Relaxed structures from a DFT study of these cases:
- dimethylbis(methylcyclopentadienyl)hafnium adsorbed on a full inhibitor layer of acetic acid (bound by AcOH + OH* → C2H3O2* + H2O; 3.4 per nm²) on amorphous SiO2 with 4.1 OH per nm²
- the reaction [C2H3O2]* + Hf(MeCp)2Me2 → Me* + [C2H3O2]Hf(MeCp)2Me (Hf(MeCp)2Me2 = dimethylbis(methylcyclopentadienyl)hafnium) at a full inhibitor layer of acetic acid (bound by AcOH + OH* → C2H3O2* + H2O; 3.4 per nm²) on amorphous SiO2 with 4.1 OH per nm²
- the reaction O-H* + Hf(MeCp)2Me2 → O-Hf(MeCp)2Me* + CH4 (Hf(MeCp)2Me2 = dimethylbis(methylcyclopentadienyl)hafnium) at a full inhibitor layer of acetic acid (bound by AcOH + OH* → C2H3O2* + H2O; 3.4 per nm²) on amorphous SiO2 with 4.1 OH per nm²
- dimethylbis(methylcyclopentadienyl)hafnium adsorbed on a full inhibitor layer of acetic acid (bound by AcOH + OH* → C2H3O2* + H2O; 3.4 per nm²), less one molecule per cell, on amorphous SiO2 with 4.1 OH per nm²
- the reaction O-H* + Hf(MeCp)2Me2 → O-Hf(MeCp)2Me* + CH4 (Hf(MeCp)2Me2 = dimethylbis(methylcyclopentadienyl)hafnium) at a full inhibitor layer of acetic acid (bound by AcOH + OH* → C2H3O2* + H2O; 3.4 per nm²), less one molecule per cell, on amorphous SiO2 with 4.1 OH per nm²
- the reaction [C2H3O2]* + Hf(MeCp)2Me2 → Me* + [C2H3O2]Hf(MeCp)2Me (Hf(MeCp)2Me2 = dimethylbis(methylcyclopentadienyl)hafnium) at a full inhibitor layer of acetic acid (bound by AcOH + OH* → C2H3O2* + H2O; 3.4 per nm²), less one molecule per cell, on amorphous SiO2 with 4.1 OH per nm²

They can include metastable forms and reference structures, such as a clean host or a free molecule. Learned potentials proposed many of the starting structures, and made any amorphous part.

A slab (C24H42HfO65Si29), relaxed in r2SCAN+rVV10 with the first 34 atoms held:
161
Lattice="12.0481 0 0 -0.1842 12.0409 0 0 0 30" pbc="T T F"
H 6.495 8.504 6
H 1.397 2.37 6.221
H 5.891 4.253 6.189
H 11.44 11.547 6.236
O 0.269 11.591 6.618
O 0.771 2.226 6.933
O 8.161 3.645 7.092
H 10.633 4.226 7.212
Si 6.606 3.958 7.436
Si 6.571 8.685 7.449
Si 0.771 0.764 7.654
O 7.192 10.182 7.744
H 2.94 4.14 7.884
Si 9.444 3.98 8.027
O 5.941 2.668 8.148
O 7.549 7.546 8.092
O 5.076 8.57 8.086
O 2.237 0.405 8.21
O 6.488 5.182 8.481
O 9.145 0.083 8.704
O 11.695 0.874 8.784
O 9.067 5.368 8.81
O 3.884 10.753 8.875
O 9.703 2.679 8.951
Si 7.654 6.183 8.968
Si 7.948 10.878 9.001
Si 3.326 0.06 9.346
Si 10.2 1.178 9.301
Si 4.285 9.267 9.312
O 8.806 9.659 9.647
O 2.968 8.441 9.835
O 6.863 11.426 10.101
O 5.329 9.28 10.562
O 2.308 11.819 10.685
Si 3.006 4.299 9.331
O 3.023 5.895 9.463
O 4.471 1.162 9.659
Si 5.356 2.516 9.658
O 4.37 3.74 9.992
O 1.788 3.616 10.155
O 7.314 6.461 10.521
Si 2.853 7.023 10.574
O 6.539 2.639 10.766
O 10.318 1.083 10.907
Si 9.2 9.487 11.219
O 1.403 6.792 11.268
O 10.674 10.041 11.496
O 11.722 3.243 11.551
O 4.133 7.036 11.587
Si 1.29 3.314 11.671
O 9.016 7.97 11.741
Si 7.101 11.483 11.71
O 9.028 3.173 11.797
Si 10.439 2.337 11.932
Si 4.971 8.407 11.919
Si 7.577 2.449 11.992
Si 7.676 7.084 11.96
Si 2.005 0.299 12.133
O 7.903 0.874 12.073
O 8.168 10.358 12.09
O 1.989 1.938 12.21
O 0.308 11.869 12.337
O 6.407 7.952 12.523
O 1.664 4.584 12.647
Si 1.136 6.129 12.727
O 5.853 11.27 12.722
Si 11.388 10.675 12.806
O 3.979 9.251 12.869
O 7.978 5.923 13.037
O 11.647 6.144 13.284
O 0.236 9.431 13.34
O 2.746 11.614 13.256
O 10.677 1.888 13.452
O 6.988 2.836 13.456
O 1.87 7.191 13.726
H 5.286 6.194 13.834
O 10.336 11.334 13.846
Si 3.352 10.279 13.964
H 9.755 3.794 14.233
H 5.532 4.506 14.229
Si 1.104 8.515 14.346
Si 5.92 11.336 14.363
Si 8.49 5.666 14.548
Si 10.23 0.751 14.572
C 5.172 5.455 14.627
H 3.278 1.765 14.678
O 6.107 0.819 14.849
O 8.67 1.175 14.814
Si 7.267 1.947 14.814
O 9.063 4.173 14.786
Si 11.261 6.524 14.835
O 7.224 10.509 14.841
H 4.123 5.385 14.903
O 9.667 6.734 14.919
O 2.282 9.473 14.879
O 4.562 10.694 14.939
O 0.003 7.851 15.348
O 7.328 5.938 15.648
C 3.161 2.239 15.651
H 2.221 2.801 15.651
O 11.783 5.238 15.71
H 3.982 2.927 15.843
C 5.969 5.873 15.818
H 0.197 0.674 15.974
C 7.886 10.204 16.008
C 11.213 1.016 16.084
O 6.936 2.943 16.088
H 11.236 2.084 16.318
O 8.926 10.737 16.269
O 2.374 0.163 16.59
H 7.814 8.198 16.632
H 6.215 8.948 16.557
C 3.079 1.212 16.731
C 7.256 9.12 16.813
H 10.765 0.483 16.922
O 5.513 6.176 16.883
C -0.054 5.053 17.049
H 3.887 9.31 17.091
H 1.446 9.424 17.221
C 6.928 2.415 17.354
O 0.585 4.106 17.409
H 0.141 10.593 17.396
O 7.29 1.286 17.562
H 5.305 11.556 17.56
H 10.301 6.152 17.742
O 3.664 1.382 17.838
H 11.807 7.062 17.751
C 11.372 6.078 17.945
H 7.343 9.364 17.871
C 0.948 10.085 17.933
C 4.051 9.777 18.05
H 6.796 4.381 18.195
H 5.324 3.419 18.257
C 4.795 10.947 18.291
C 6.412 3.376 18.365
H 0.471 1.922 18.535
H 2.232 7.737 18.604
H 0.482 9.456 18.7
Hf 2.435 11.604 18.762
H 11.535 5.801 18.983
H 2.66 3.429 19.092
C 0.882 1.315 19.328
C 3.508 9.321 19.279
H 6.655 3.019 19.362
H 11.401 11.585 19.382
C 2.783 8.036 19.496
H 3.497 7.239 19.721
C 4.691 11.256 19.668
C 0.39 0.07 19.778
C 2.008 1.667 20.121
C 2.751 2.959 20.07
H 5.324 0.065 20.159
H 3.811 2.823 20.292
H 2.08 8.102 20.329
C 3.902 10.243 20.274
H 2.34 3.65 20.813
C 1.058 11.654 20.808
C 2.236 0.606 21.019
H 3.65 10.173 21.321
H 0.96 10.722 21.346
H 3.031 0.567 21.748

A slab (C9H22O63Si29), relaxed in r2SCAN+rVV10 with the first 34 atoms held:
123
Lattice="12.0481 0 0 -0.1842 12.0409 0 0 0 30" pbc="T T F"
H 6.495 8.504 6
H 1.397 2.37 6.221
H 5.891 4.253 6.189
H 11.44 11.547 6.235
O 0.269 11.591 6.618
O 0.771 2.226 6.933
O 8.161 3.645 7.092
H 10.633 4.226 7.212
Si 6.606 3.958 7.436
Si 6.571 8.685 7.449
Si 0.771 0.764 7.654
O 7.192 10.182 7.744
H 2.94 4.14 7.884
Si 9.444 3.98 8.027
O 5.941 2.668 8.148
O 7.549 7.546 8.092
O 5.076 8.57 8.086
O 2.237 0.405 8.21
O 6.488 5.182 8.481
O 9.145 0.083 8.704
O 11.695 0.874 8.784
O 9.067 5.368 8.81
O 3.884 10.753 8.875
O 9.703 2.679 8.951
Si 7.654 6.183 8.968
Si 7.948 10.878 9.001
Si 3.326 0.06 9.346
Si 10.2 1.178 9.301
Si 4.285 9.267 9.312
O 8.806 9.659 9.647
O 2.968 8.441 9.835
O 6.863 11.426 10.101
O 5.329 9.28 10.562
O 2.308 11.819 10.685
Si 3.004 4.3 9.331
O 3.003 5.895 9.475
O 4.471 1.165 9.661
Si 5.358 2.518 9.662
O 4.372 3.745 9.988
O 1.79 3.605 10.154
O 7.299 6.467 10.516
Si 2.846 7.027 10.584
O 6.534 2.643 10.784
O 10.334 1.087 10.906
Si 9.205 9.477 11.214
O 1.407 6.799 11.305
O 10.692 10.007 11.466
O 11.732 3.26 11.568
O 4.131 7.039 11.591
Si 1.301 3.317 11.674
O 9.01 7.961 11.732
Si 7.112 11.479 11.712
O 9.043 3.173 11.785
Si 10.452 2.34 11.931
Si 4.968 8.411 11.92
Si 7.594 2.449 11.994
Si 7.662 7.09 11.954
Si 2.006 0.3 12.131
O 7.916 0.873 12.063
O 8.186 10.36 12.087
O 1.983 1.935 12.213
O 0.315 11.848 12.326
O 6.402 7.965 12.524
O 1.705 4.58 12.648
O 5.875 11.265 12.74
Si 1.178 6.122 12.768
Si 11.408 10.636 12.774
O 3.974 9.256 12.871
O 7.948 5.923 13.026
O 0.264 9.394 13.302
O 2.743 11.625 13.26
O 10.695 1.87 13.445
O 11.714 6.099 13.383
O 7.058 2.824 13.482
O 1.92 7.197 13.752
O 10.349 11.287 13.807
H 5.204 6.246 14.019
Si 3.354 10.289 13.958
H 9.867 3.925 14.244
H 5.65 4.561 14.203
Si 1.131 8.515 14.345
Si 5.918 11.344 14.383
Si 10.275 0.704 14.533
Si 8.514 5.732 14.526
C 5.224 5.416 14.727
O 8.71 1.075 14.818
Si 7.336 1.91 14.82
O 9.131 4.257 14.766
O 9.665 6.849 14.823
O 6.134 0.832 14.86
Si 11.249 6.573 14.885
O 2.269 9.516 14.89
O 7.203 10.496 14.898
O 4.544 10.723 14.943
H 4.212 5.197 15.056
O 0.039 7.881 15.371
O 7.39 5.994 15.667
H 0.28 0.638 15.833
O 11.592 5.327 15.893
C 6.057 5.793 15.909
C 11.276 0.837 16.05
O 7.172 2.909 16.119
C 7.731 10.267 16.152
O 8.919 10.244 16.289
H 11.206 1.83 16.498
H 10.933 0.098 16.776
O 5.644 5.967 17.019
H 6.115 9.14 16.958
C 11.112 5.051 17.148
C 6.718 10.013 17.22
H 6.046 10.868 17.308
C 7.378 2.397 17.374
H 9.488 6.388 17.474
O 7.442 1.209 17.563
O 11.207 3.939 17.581
H 11.065 7.122 17.745
C 10.49 6.205 17.875
H 6.866 4.292 18.232
H 7.223 9.85 18.166
H 8.572 3.845 18.293
C 7.552 3.463 18.398
H 10.403 5.959 18.93
H 7.438 3.04 19.391

A molecule (C15H20HfO2), relaxed in r2SCAN+rVV10:
38
C15H20HfO2
C 0.165 2.751 -3.101
C 0.337 2.249 -1.691
O -0.179 1.056 -1.492
O 0.897 2.889 -0.819
H 0.603 3.738 -3.209
H -0.897 2.781 -3.352
H 0.634 2.054 -3.798
Hf -0.306 -0.244 0.051
C -1.122 -0.002 2.402
C -0.75 1.304 1.979
C 0.314 2.182 2.551
C -1.657 1.676 0.956
C -2.563 0.617 0.743
C -2.232 -0.427 1.638
H -0.634 -0.57 3.181
H -0.136 2.958 3.177
H 0.878 2.681 1.761
H 1.005 1.622 3.181
H -1.62 2.607 0.412
H -3.349 0.592 0.004
H -2.728 -1.383 1.71
C 1.23 -1.981 1.023
C 1.383 -2.146 -0.378
C 1.143 -3.397 -1.151
C 1.938 -0.945 -0.876
C 2.164 -0.059 0.207
C 1.74 -0.71 1.383
H 0.828 -2.722 1.7
H 2.016 -4.05 -1.075
H 0.978 -3.189 -2.208
H 0.282 -3.948 -0.777
H 2.135 -0.734 -1.917
H 2.542 0.95 0.136
H 1.783 -0.305 2.381
C -1.536 -1.774 -1.025
H -1.055 -2.057 -1.967
H -1.712 -2.699 -0.467
H -2.519 -1.363 -1.27

A molecule (C15H20HfO2), relaxed in r2SCAN+rVV10:
38
C15H20HfO2
C 0.115 2.496 -3.142
C -0.01 1.578 -1.968
O -0.744 0.544 -2.019
O 0.619 1.808 -0.896
H 1.154 2.514 -3.473
H -0.139 3.512 -2.836
H -0.528 2.176 -3.956
Hf -0.251 -0.104 0.069
C -1.01 0.186 2.436
C -0.56 1.461 1.998
C 0.587 2.255 2.532
C -1.473 1.895 1.004
C -2.447 0.897 0.811
C -2.16 -0.167 1.698
H -0.549 -0.413 3.207
H 0.243 2.98 3.275
H 1.084 2.81 1.735
H 1.327 1.618 3.018
H -1.393 2.821 0.456
H -3.242 0.918 0.082
H -2.712 -1.089 1.78
C 1.088 -2.084 0.902
C 1.312 -2.079 -0.499
C 1.026 -3.194 -1.444
C 1.971 -0.869 -0.807
C 2.212 -0.161 0.401
C 1.681 -0.924 1.455
H 0.582 -2.866 1.449
H 1.889 -3.864 -1.492
H 0.835 -2.826 -2.453
H 0.165 -3.78 -1.127
H 2.26 -0.548 -1.798
H 2.682 0.806 0.484
H 1.7 -0.658 2.5
C -1.639 -1.711 -0.722
H -1.285 -2.055 -1.697
H -1.754 -2.59 -0.078
H -2.636 -1.292 -0.884

A slab (C22H40HfO64Si29), relaxed in r2SCAN+rVV10 with the first 34 atoms held:
156
Lattice="12.0481 0 0 -0.1842 12.0409 0 0 0 30" pbc="T T F"
H 6.495 8.504 6
H 1.397 2.37 6.221
H 5.891 4.253 6.189
H 11.44 11.547 6.236
O 0.269 11.591 6.618
O 0.771 2.226 6.933
O 8.161 3.645 7.092
H 10.633 4.226 7.212
Si 6.606 3.958 7.436
Si 6.571 8.685 7.449
Si 0.771 0.764 7.654
O 7.192 10.182 7.744
H 2.94 4.14 7.884
Si 9.444 3.98 8.027
O 5.941 2.668 8.148
O 7.549 7.546 8.092
O 5.076 8.57 8.086
O 2.237 0.405 8.21
O 6.488 5.182 8.481
O 9.145 0.083 8.704
O 11.695 0.874 8.784
O 9.067 5.368 8.81
O 3.884 10.753 8.875
O 9.703 2.679 8.951
Si 7.654 6.183 8.968
Si 7.948 10.878 9.001
Si 3.326 0.06 9.346
Si 10.2 1.178 9.301
Si 4.285 9.267 9.312
O 8.806 9.659 9.647
O 2.968 8.441 9.835
O 6.863 11.426 10.101
O 5.329 9.28 10.562
O 2.308 11.819 10.685
Si 2.994 4.302 9.328
O 2.99 5.895 9.479
O 4.471 1.166 9.664
Si 5.348 2.526 9.655
O 4.364 3.751 9.985
O 1.784 3.583 10.131
O 7.314 6.462 10.522
Si 2.839 7.028 10.591
O 6.533 2.674 10.762
O 10.334 1.1 10.905
Si 9.208 9.485 11.215
O 1.412 6.791 11.325
O 10.696 10.006 11.479
O 11.739 3.28 11.569
O 4.134 7.041 11.589
Si 1.31 3.319 11.662
O 9.008 7.976 11.744
Si 7.112 11.488 11.711
O 9.049 3.182 11.756
Si 10.459 2.366 11.925
Si 4.972 8.408 11.921
O 7.884 0.897 12.049
Si 7.598 2.48 11.959
Si 7.67 7.086 11.962
Si 2 0.303 12.126
O 8.214 10.395 12.094
O 1.978 1.931 12.205
O 0.312 11.84 12.327
O 6.408 7.962 12.525
O 1.754 4.572 12.617
Si 1.223 6.103 12.8
Si 11.433 10.615 12.781
O 5.898 11.241 12.758
O 3.991 9.259 12.884
O 7.976 5.933 13.043
O 0.283 9.377 13.303
O 2.734 11.622 13.252
O 10.737 1.81 13.405
O 7.062 2.875 13.447
O 11.759 6.078 13.412
O 1.972 7.223 13.727
O 10.397 11.24 13.876
H 5.594 4.863 13.994
Si 3.35 10.296 13.954
Si 1.158 8.498 14.342
H 5.156 6.518 14.37
Si 5.898 11.375 14.395
Si 10.261 0.693 14.467
Si 8.569 5.701 14.525
O 9.243 4.237 14.577
O 8.687 1.017 14.71
Si 7.348 1.91 14.733
O 6.109 0.886 14.79
C 5.215 5.51 14.788
Si 11.29 6.534 14.912
O 9.704 6.818 14.874
O 2.278 9.518 14.902
O 4.522 10.764 14.944
O 7.133 10.478 15.005
H 4.228 5.183 15.104
O 0.073 7.86 15.374
H 9.495 3.88 15.45
O 1.599 4.991 15.539
O 7.434 5.907 15.683
O 11.043 0.8 15.873
C 6.153 5.521 15.949
H 9.451 9.602 15.865
O 7.253 2.777 16.125
O 11.509 5.379 16.077
C 0.684 4.829 16.31
C 7.644 10.626 16.27
H 10.68 1.447 16.489
H 8.163 8.58 16.477
C 8.632 9.559 16.587
H 4.34 8.896 16.79
O 9.309 2.916 16.995
O 7.323 11.539 16.985
O 5.85 5.271 17.085
C 8.11 2.779 17.164
H 4.618 0.175 17.406
H 1.759 8.168 17.404
H 2.977 11.229 17.392
H 3.714 6.302 17.487
H 1.615 3.432 17.605
C 0.73 4.062 17.583
H 9.005 9.688 17.598
H 11.867 3.48 17.713
C 4.829 9.151 17.719
C 3.826 11.533 18.007
H 6.079 7.348 18.158
C 2.008 7.538 18.244
C 3.04 6.565 18.288
H 0.783 4.783 18.405
C 5.748 8.337 18.437
C 4.644 10.36 18.431
H 6.989 1.621 18.498
C 7.432 2.62 18.473
H 6.62 3.346 18.535
H 3.633 0.042 18.869
H 8.136 2.743 19.29
C 1.364 7.543 19.503
H 4.937 4.966 19.591
C 3.048 5.977 19.574
C 6.135 9.05 19.594
C 5.444 10.28 19.598
H 3.544 3.902 19.74
H 0.548 8.184 19.795
Hf 3.705 8.428 19.82
H 1.762 10.536 19.943
C 3.946 4.876 20.036
C 2.012 6.594 20.323
H 6.81 8.699 20.358
H 5.502 11.039 20.365
C 2.437 10.072 20.67
H 4.048 4.879 21.121
H 3.042 10.873 21.107
H 1.78 6.384 21.357
H 1.807 9.662 21.468
H 5.356 6.965 21.663
C 4.579 7.731 21.765
H 5.046 8.583 22.271
H 3.817 7.327 22.438

A slab (C22H40HfO64Si29), relaxed in r2SCAN+rVV10 with the first 34 atoms held:
156
Lattice="12.0481 0 0 -0.1842 12.0409 0 0 0 30" pbc="T T F"
H 6.495 8.504 6
H 1.397 2.37 6.221
H 5.891 4.253 6.189
H 11.44 11.547 6.236
O 0.269 11.591 6.618
O 0.771 2.226 6.933
O 8.161 3.645 7.092
H 10.633 4.226 7.212
Si 6.606 3.958 7.436
Si 6.571 8.685 7.449
Si 0.771 0.764 7.654
O 7.192 10.182 7.744
H 2.94 4.14 7.884
Si 9.444 3.98 8.027
O 5.941 2.668 8.148
O 7.549 7.546 8.092
O 5.076 8.57 8.086
O 2.237 0.405 8.21
O 6.488 5.182 8.481
O 9.145 0.083 8.704
O 11.695 0.874 8.784
O 9.067 5.368 8.81
O 3.884 10.753 8.875
O 9.703 2.679 8.951
Si 7.654 6.183 8.968
Si 7.948 10.878 9.001
Si 3.326 0.06 9.346
Si 10.2 1.178 9.301
Si 4.285 9.267 9.312
O 8.806 9.659 9.647
O 2.968 8.441 9.835
O 6.863 11.426 10.101
O 5.329 9.28 10.562
O 2.308 11.819 10.685
Si 2.999 4.301 9.326
O 3.006 5.896 9.463
O 4.471 1.164 9.662
Si 5.35 2.523 9.656
O 4.365 3.747 9.987
O 1.785 3.589 10.132
O 7.318 6.457 10.524
Si 2.844 7.022 10.579
O 6.536 2.663 10.762
O 10.335 1.106 10.906
Si 9.198 9.484 11.22
O 1.412 6.773 11.298
O 10.68 10.018 11.501
O 11.739 3.282 11.573
O 4.134 7.035 11.582
Si 1.31 3.319 11.662
O 9.005 7.974 11.746
Si 7.108 11.494 11.707
O 9.042 3.186 11.765
Si 10.455 2.372 11.927
Si 4.973 8.399 11.917
Si 7.593 2.479 11.967
Si 7.67 7.079 11.968
Si 1.998 0.297 12.127
O 7.894 0.896 12.057
O 8.193 10.388 12.095
O 1.971 1.926 12.202
O 0.313 11.829 12.344
O 6.407 7.958 12.523
O 1.762 4.568 12.619
O 5.872 11.267 12.732
Si 1.228 6.103 12.78
Si 11.414 10.622 12.807
O 3.996 9.255 12.879
O 7.972 5.934 13.057
O 2.739 11.619 13.25
O 10.723 1.826 13.413
O 7.038 2.869 13.448
O 11.766 6.061 13.393
O 0.232 9.373 13.356
O 1.968 7.237 13.693
Si 3.348 10.287 13.945
O 10.384 11.268 13.897
H 5.454 4.994 14.19
Si 1.15 8.487 14.353
Si 5.892 11.377 14.368
Si 10.243 0.72 14.484
Si 8.537 5.738 14.559
H 5.065 6.653 14.617
O 8.669 1.036 14.743
Si 7.325 1.927 14.748
O 9.147 4.246 14.651
O 6.108 0.874 14.802
Si 11.3 6.503 14.898
O 9.724 6.816 14.861
O 2.275 9.514 14.89
O 7.146 10.458 14.915
O 4.524 10.76 14.935
C 5.146 5.64 15.017
H 4.184 5.321 15.41
O 0.103 7.802 15.392
H 9.418 3.915 15.527
O 1.628 5.065 15.582
H 9.396 9.491 15.646
O 7.424 6.063 15.698
O 11.014 0.858 15.898
O 11.496 5.294 16.021
O 7.19 2.777 16.143
C 6.18 5.617 16.093
C 7.608 10.503 16.199
C 0.673 4.761 16.256
H 8.198 8.494 16.449
H 10.569 1.453 16.518
H 4.762 9.152 16.515
C 8.662 9.485 16.451
H 1.99 11.503 16.521
H 2.687 7.466 16.821
H 2.221 1.145 17.026
H 0.351 2.811 16.966
O 7.171 11.29 17.003
O 9.224 2.894 17.068
C 8.02 2.769 17.207
O 6.016 5.288 17.23
C 4.598 8.488 17.349
C 2.058 0.124 17.38
C 0.677 3.774 17.371
H 9.138 9.665 17.411
H 4.748 11.533 17.368
C 3.508 7.602 17.508
H 0.994 9.473 17.494
H 1.025 0.043 17.719
H 1.687 3.658 17.755
H -0.022 4.06 18.154
C 4.219 11.563 18.306
H 6.811 1.636 18.498
C 7.306 2.611 18.495
C 5.426 8.363 18.497
C 1.169 9.202 18.54
C 2.839 11.83 18.47
H 6.526 3.371 18.554
H 0.84 8.163 18.653
H 6.347 8.899 18.674
C 3.659 6.952 18.75
H 0.506 9.83 19.146
H 2.973 6.236 19.18
Hf 3.295 9.432 19.227
H 7.999 2.691 19.328
C 4.856 7.398 19.358
C 4.796 11.372 19.589
H 5.836 11.16 19.787
C 2.567 11.784 19.859
H 1.593 11.908 20.309
H 6.077 5.996 20.385
C 5.458 6.869 20.615
C 3.77 11.518 20.55
H 6.097 7.609 21.098
H 4.694 6.56 21.328
C 2.904 8.77 21.332
H 2.534 7.738 21.353
H 3.877 11.411 21.618
H 2.134 9.407 21.782
H 3.773 8.81 21.998

A slab (C22H40HfO64Si29), relaxed in r2SCAN+rVV10 with the first 34 atoms held:
156
Lattice="12.0481 0 0 -0.1842 12.0409 0 0 0 30" pbc="T T F"
H 6.495 8.504 6
H 1.397 2.37 6.221
H 5.891 4.253 6.189
H 11.44 11.547 6.236
O 0.269 11.591 6.618
O 0.771 2.226 6.933
O 8.161 3.645 7.092
H 10.633 4.226 7.212
Si 6.606 3.958 7.436
Si 6.571 8.685 7.449
Si 0.771 0.764 7.654
O 7.192 10.182 7.744
H 2.94 4.14 7.884
Si 9.444 3.98 8.027
O 5.941 2.668 8.148
O 7.549 7.546 8.092
O 5.076 8.57 8.086
O 2.237 0.405 8.21
O 6.488 5.182 8.481
O 9.145 0.083 8.704
O 11.695 0.874 8.784
O 9.067 5.368 8.81
O 3.884 10.753 8.875
O 9.703 2.679 8.951
Si 7.654 6.183 8.968
Si 7.948 10.878 9.001
Si 3.326 0.06 9.346
Si 10.2 1.178 9.301
Si 4.285 9.267 9.312
O 8.806 9.659 9.647
O 2.968 8.441 9.835
O 6.863 11.426 10.101
O 5.329 9.28 10.562
O 2.308 11.819 10.685
Si 2.995 4.302 9.328
O 2.991 5.896 9.479
O 4.471 1.165 9.664
Si 5.349 2.525 9.656
O 4.365 3.751 9.986
O 1.784 3.583 10.131
O 7.312 6.464 10.521
Si 2.839 7.028 10.591
O 6.535 2.671 10.762
O 10.334 1.099 10.905
Si 9.206 9.485 11.216
O 1.41 6.792 11.323
O 10.692 10.013 11.481
O 11.74 3.278 11.569
O 4.133 7.041 11.589
Si 1.31 3.319 11.662
O 9.009 7.975 11.743
Si 7.11 11.487 11.711
O 9.049 3.18 11.756
Si 10.46 2.364 11.926
Si 4.971 8.408 11.921
Si 7.599 2.477 11.961
Si 7.67 7.086 11.961
Si 2.001 0.303 12.126
O 7.885 0.894 12.051
O 8.207 10.39 12.095
O 1.98 1.932 12.204
O 0.312 11.842 12.329
O 6.407 7.962 12.525
O 1.754 4.572 12.616
Si 1.222 6.103 12.798
Si 11.432 10.617 12.783
O 5.894 11.242 12.757
O 3.991 9.257 12.885
O 7.973 5.929 13.038
O 0.284 9.376 13.296
O 2.736 11.622 13.252
O 10.737 1.809 13.405
O 7.062 2.872 13.448
O 11.758 6.077 13.41
O 1.97 7.222 13.727
O 10.399 11.241 13.883
H 5.596 4.814 14.021
Si 3.35 10.295 13.955
H 5.148 6.478 14.344
Si 1.156 8.499 14.339
Si 5.897 11.373 14.394
Si 10.263 0.695 14.472
Si 8.566 5.706 14.522
O 9.238 4.242 14.579
O 8.688 1.02 14.716
Si 7.347 1.911 14.737
O 6.109 0.884 14.789
C 5.214 5.485 14.794
Si 11.285 6.537 14.909
O 9.7 6.826 14.864
O 2.277 9.517 14.901
O 4.522 10.763 14.945
O 7.134 10.475 14.999
H 4.228 5.161 15.121
O 0.07 7.862 15.37
H 9.485 3.882 15.452
O 1.587 4.983 15.544
O 7.43 5.921 15.677
O 11.046 0.808 15.877
H 9.431 9.579 15.878
C 6.152 5.531 15.954
O 7.244 2.781 16.126
O 11.497 5.383 16.075
C 0.668 4.822 16.31
C 7.628 10.617 16.272
H 10.677 1.453 16.494
H 8.136 8.572 16.499
C 8.611 9.549 16.599
H 4.311 8.9 16.8
O 9.302 2.925 16.993
O 7.297 11.529 16.986
O 5.854 5.305 17.096
C 8.102 2.798 17.165
H 4.56 0.181 17.384
H 1.749 8.125 17.386
H 2.92 11.232 17.373
H 3.722 6.279 17.532
H 1.564 3.385 17.587
C 0.703 4.048 17.58
H 8.983 9.685 17.61
H 11.82 3.502 17.725
C 4.786 9.166 17.733
C 3.765 11.545 17.989
H 6.046 7.376 18.199
C 1.988 7.507 18.238
C 3.028 6.545 18.314
H 0.799 4.765 18.402
C 4.584 10.379 18.433
H 7.022 1.649 18.535
C 7.427 2.664 18.477
H 6.589 3.36 18.517
C 5.704 8.365 18.467
H 3.564 0.064 18.843
H 8.127 2.837 19.289
C 1.319 7.521 19.484
H 4.899 4.952 19.628
C 3.018 5.975 19.608
C 6.072 9.09 19.623
C 5.371 10.314 19.609
H 0.491 8.158 19.752
Hf 3.645 8.442 19.82
H 3.5 3.905 19.851
H 1.679 10.528 19.877
C 3.917 4.887 20.098
C 1.961 6.589 20.329
H 6.739 8.75 20.399
H 5.408 11.075 20.375
C 2.342 10.079 20.626
H 2.931 10.893 21.063
H 4.043 4.932 21.18
H 1.709 6.388 21.36
H 1.698 9.677 21.416
H 5.279 7.031 21.71
C 4.493 7.791 21.79
H 4.945 8.654 22.293
H 3.724 7.388 22.456
